Relaxed surfaces of CuAu3Hf4 (Pmm2)

Miller indices refer to the conventional cell with roughly a = 4.8 Å, b = 5.9 Å, c = 5.1 Å. A slab's termination, or an adsorbate's site, needn't be the most stable one. Unless it was free, the lattice is the bulk crystal's, which may come from another functional.

A (001) slab (9 Au, 3 Cu and 12 Hf atoms), relaxed in PBEsol with the first 8 atoms held:
24
Lattice="4.7785 0 0 0 6.0726 0 0 0 28.1093" pbc="T T F"
Cu 0 0 12.494
Au 0 3.036 12.49
Hf 2.389 1.499 12.981
Hf 2.389 4.574 12.981
Hf 0 1.486 15.056
Hf 0 4.587 15.056
Au 2.389 3.036 15.527
Au 2.389 0 15.619
Au 0 3.036 7.635
Cu 0 0 7.777
Hf 2.389 1.504 7.92
Hf 2.389 4.569 7.92
Hf 0 1.488 10.064
Hf 0 4.585 10.064
Au 2.389 3.036 10.544
Au 2.389 0 10.643
Cu 0 0 17.473
Au 0 3.036 17.458
Hf 2.389 1.504 17.987
Hf 2.389 4.568 17.987
Hf 0 1.504 20.067
Hf 0 4.568 20.067
Au 2.389 0 20.401
Au 2.389 3.036 20.413

A (001) slab (9 Au, 3 Cu and 12 Hf atoms), relaxed in PBEsol with the first 8 atoms held:
24
Lattice="4.7785 0 0 0 6.0726 0 0 0 27.8956" pbc="T T F"
Hf 0 1.486 12.49
Hf 0 4.587 12.49
Au 2.389 3.036 12.962
Au 2.389 0 13.054
Cu 0 0 14.919
Au 0 3.036 14.915
Hf 2.389 1.499 15.406
Hf 2.389 4.574 15.406
Hf 0 1.491 7.642
Hf 0 4.581 7.642
Au 2.389 3.036 7.922
Au 2.389 0 7.991
Cu 0 0 9.992
Au 0 3.036 9.986
Hf 2.389 1.492 10.377
Hf 2.389 4.58 10.377
Hf 0 1.495 17.489
Hf 0 4.577 17.489
Au 2.389 3.036 17.943
Au 2.389 0 18.018
Cu 0 0 19.834
Au 0 3.036 19.953
Hf 2.389 1.506 20.343
Hf 2.389 4.566 20.343

A (121) slab (15 Au, 5 Cu and 20 Hf atoms), relaxed in PBEsol with the first 8 atoms held:
40
Lattice="6.9091 0 0 -0.2992 9.1936 0 0 0 24.4083" pbc="T T F"
Hf 5.872 1.727 12.067
Au 4.019 4.083 12.059
Hf 2.268 6.366 12.116
Cu 0.418 8.678 12.061
Hf 2.721 1.517 12.269
Au 0.956 3.802 12.307
Hf 6.026 6.14 12.298
Au 4.328 8.351 12.349
Hf 5.632 7.015 7.533
Hf 2.329 2.461 7.593
Au 3.975 0.039 7.651
Hf 5.894 2.131 7.682
Hf 2.295 6.696 7.684
Au 0.67 9.099 7.736
Au 4.355 4.472 7.783
Cu 0.349 4.588 7.753
Cu 4.003 2.101 9.757
Hf 2.319 4.449 9.8
Au 0.385 6.708 9.771
Hf 5.611 9.104 9.829
Au 1.095 1.856 10.025
Hf 5.988 4.113 10.02
Au 4.327 6.508 9.979
Hf 2.385 8.76 10.053
Hf 5.883 3.764 14.339
Hf 2.269 8.301 14.327
Au 0.657 1.395 14.36
Cu 3.993 5.99 14.381
Hf 5.994 8.013 14.55
Au 4.567 1.184 14.639
Hf 2.701 3.435 14.57
Au 1.078 5.748 14.675
Cu 0.68 3.399 16.445
Au 4.007 7.942 16.557
Hf 2.654 1.248 16.719
Hf 5.955 5.789 16.667
Hf 6.305 0.902 16.843
Au 4.729 3.306 16.799
Hf 2.692 5.413 16.822
Au 1.022 7.926 16.81

A (010) slab (18 Au, 6 Cu and 24 Hf atoms), relaxed in PBEsol:
48
Lattice="4.7785 0 0 0 9.9802 0 0 0 33.2177" pbc="T T F"
Au 2.389 8.897 7.51
Au 0 1.017 7.595
Hf 2.389 1.268 9.017
Hf 2.389 6.582 9.04
Hf 0 3.348 9.132
Hf 0 8.659 9.068
Au 2.389 4.144 10.123
Cu 0 5.992 10.306
Cu 0 0.981 10.724
Au 2.389 9.107 10.715
Hf 2.389 6.406 11.95
Hf 0 3.614 11.979
Hf 2.389 1.553 12.074
Hf 0 8.503 12.122
Au 2.389 4.031 13.521
Au 0 1.013 13.562
Au 0 6.015 13.551
Au 2.389 9.054 13.612
Hf 0 3.566 15.023
Hf 2.389 6.499 15.01
Hf 2.389 1.492 15.192
Hf 0 8.58 15.212
Cu 0 6.009 16.55
Au 2.389 4.136 16.555
Cu 0 1.019 16.668
Au 2.389 9.127 16.663
Hf 0 3.59 18.006
Hf 2.389 6.482 18.026
Hf 2.389 1.509 18.208
Hf 0 8.556 18.194
Au 2.389 4.064 19.605
Au 0 1.025 19.667
Au 0 6.003 19.655
Au 2.389 9.021 19.696
Hf 0 3.513 21.096
Hf 2.389 6.544 21.143
Hf 0 8.604 21.239
Hf 2.389 1.416 21.268
Au 2.389 4.117 22.503
Cu 0 5.972 22.494
Cu 0 1.001 22.912
Au 2.389 9.134 23.095
Hf 0 3.669 24.149
Hf 0 8.338 24.085
Hf 2.389 1.591 24.178
Hf 2.389 6.258 24.2
Au 0 6.007 25.623
Au 2.389 3.907 25.708

A (011) slab (18 Au, 6 Cu and 24 Hf atoms), relaxed in PBEsol with the first 18 atoms held:
48
Lattice="7.8598 0 0 0 9.557 0 0 0 26.5662" pbc="T T F"
Au 4.902 2.389 11.355
Au 4.902 7.168 11.355
Hf 3.405 0 11.975
Hf 3.405 4.779 11.975
Hf 7.642 2.389 12.267
Hf 7.642 7.168 12.267
Au 6.142 0 12.864
Au 6.142 4.779 12.864
Au 2.615 2.389 13.354
Au 2.615 7.168 13.354
Hf 1.109 0 13.862
Hf 1.109 4.779 13.862
Hf 5.266 2.389 14.22
Hf 5.266 7.168 14.22
Cu 3.799 0 14.795
Cu 3.799 4.779 14.795
Au 0.21 2.389 15.211
Au 0.21 7.168 15.211
Au 1.955 2.389 7.617
Hf 4.549 2.389 8.52
Hf 0.687 4.799 8.51
Hf 0.687 9.536 8.51
Au 7.186 2.389 8.583
Hf 4.666 7.168 8.601
Au 3.36 4.835 8.852
Au 3.36 9.5 8.852
Au 7.353 7.168 9.313
Hf 6.003 0.099 10.108
Hf 6.003 4.68 10.108
Hf 1.978 2.389 10.348
Hf 2.116 7.168 10.278
Cu 0.699 0.01 11.143
Cu 0.699 4.769 11.143
Hf 6.487 0.015 15.853
Hf 6.487 4.763 15.853
Hf 3.015 2.389 16.099
Hf 2.971 7.168 16.061
Au 1.417 0.044 16.829
Au 1.417 4.735 16.829
Au 5.633 7.168 17.557
Au 5.462 2.389 17.686
Hf 4.132 4.792 17.735
Hf 4.132 9.543 17.735
Hf 0.328 2.389 17.876
Hf 0.441 7.168 17.933
Cu 6.844 4.782 18.334
Cu 6.844 9.554 18.334
Au 3.019 7.168 18.829

A (021) slab (15 Au, 5 Cu and 20 Hf atoms), relaxed in PBEsol with the first 16 atoms held:
40
Lattice="4.7785 0 0 0 11.6825 0 0 0 26.4984" pbc="T T F"
Au 0 2.423 11.152
Hf 0 5.421 11.161
Cu 0 8.268 11.155
Hf 0 11.228 11.217
Hf 2.389 2.043 12.721
Au 2.389 5.018 12.731
Hf 2.389 7.905 12.688
Au 2.389 10.938 12.779
Cu 0 0.849 13.748
Au 0 6.686 13.746
Hf 0 3.809 13.811
Hf 0 9.684 13.755
Hf 2.389 0.485 15.282
Hf 2.389 6.306 15.315
Au 2.389 9.281 15.325
Au 2.389 3.518 15.373
Au 2.389 2.538 7.57
Au 2.389 8.29 7.576
Hf 2.389 5.352 7.714
Hf 2.389 11.243 7.678
Au 0 10.098 8.37
Hf 0 1.514 8.526
Cu 0 4.335 8.505
Hf 0 7.269 8.616
Hf 2.389 3.615 10.089
Hf 2.389 9.445 10.105
Au 2.389 0.717 10.195
Au 2.389 6.633 10.243
Cu 0 5.209 16.245
Au 0 11.01 16.232
Hf 0 2.285 16.316
Hf 0 8.084 16.392
Hf 2.389 4.521 17.867
Hf 2.389 10.299 17.92
Au 2.389 1.655 18.147
Au 2.389 7.581 18.252
Hf 0 6.347 18.729
Cu 0 9.264 18.74
Hf 0 0.514 18.764
Au 0 3.474 18.8

A (120) slab (15 Au, 5 Cu and 20 Hf atoms), relaxed in PBEsol with the first 16 atoms held:
40
Lattice="4.9901 0 0 0 11.3231 0 0 0 26.5761" pbc="T T F"
Cu 0.993 0 11.371
Hf 1.48 2.82 11.355
Au 0.989 5.662 11.371
Hf 1.48 8.503 11.388
Hf 3.555 0.797 12.625
Au 4.026 3.645 12.653
Hf 3.555 6.493 12.68
Au 4.118 9.306 12.653
Au 0.989 1.628 13.934
Cu 0.993 7.29 13.934
Hf 1.48 10.11 13.918
Hf 1.48 4.47 13.951
Hf 3.555 2.46 15.243
Au 4.118 5.273 15.216
Hf 3.555 8.087 15.188
Au 4.026 10.935 15.216
Au 3.767 0.359 7.581
Au 3.778 5.974 7.604
Hf 3.446 8.873 7.714
Hf 3.355 3.209 7.794
Hf 1.245 6.676 8.607
Hf 1.241 1.062 8.695
Au 0.97 9.543 8.748
Cu 0.891 3.872 8.855
Hf 3.489 4.937 10.126
Hf 3.501 10.613 10.145
Au 4.104 2.084 10.162
Au 4.038 7.739 10.151
Cu 0.964 3.302 16.386
Au 0.955 8.954 16.402
Hf 1.347 0.569 16.512
Hf 1.406 6.181 16.457
Hf 3.59 4.069 17.754
Hf 3.561 9.756 17.807
Au 3.618 1.145 18.359
Au 3.6 6.882 18.368
Au 1.037 5.028 18.841
Cu 0.996 10.718 18.773
Hf 1.11 2.263 18.853
Hf 1.109 7.937 18.937

A (111) slab (12 Au, 4 Cu and 16 Hf atoms), relaxed in PBEsol with the first 12 atoms held:
32
Lattice="6.9091 0 0 3.3049 6.9848 0 0 0 26.535" pbc="T T F"
Hf 5.872 4.478 11.307
Hf 2.721 4.324 11.553
Au 7.623 2.302 11.998
Au 4.561 2.116 12.324
Hf 2.567 0.077 12.775
Hf 9.63 6.929 13.034
Cu 7.626 4.94 13.501
Au 4.627 4.725 13.88
Hf 2.567 2.773 14.307
Hf 6.325 2.618 14.554
Au 4.319 0.596 14.999
Au 1.256 0.411 15.325
Au 1.049 1.13 7.92
Cu 3.995 1.165 7.885
Hf 9.264 6.213 8.403
Hf 5.886 5.92 8.636
Au 3.95 3.955 9.03
Au 7.878 3.924 9.261
Hf 5.91 1.929 9.695
Hf 2.662 1.639 10.066
Cu 3.981 6.649 10.599
Au 7.979 6.496 10.867
Hf 2.578 5.329 15.763
Hf 6.328 5.218 16.027
Cu 4.311 3.049 16.479
Au 8.253 2.882 16.912
Hf 6.129 0.963 17.339
Hf 3.001 0.696 17.628
Au 4.294 5.732 17.952
Au 8.213 5.602 18.246
Hf 6.136 3.712 18.53
Hf 3.115 3.452 18.84
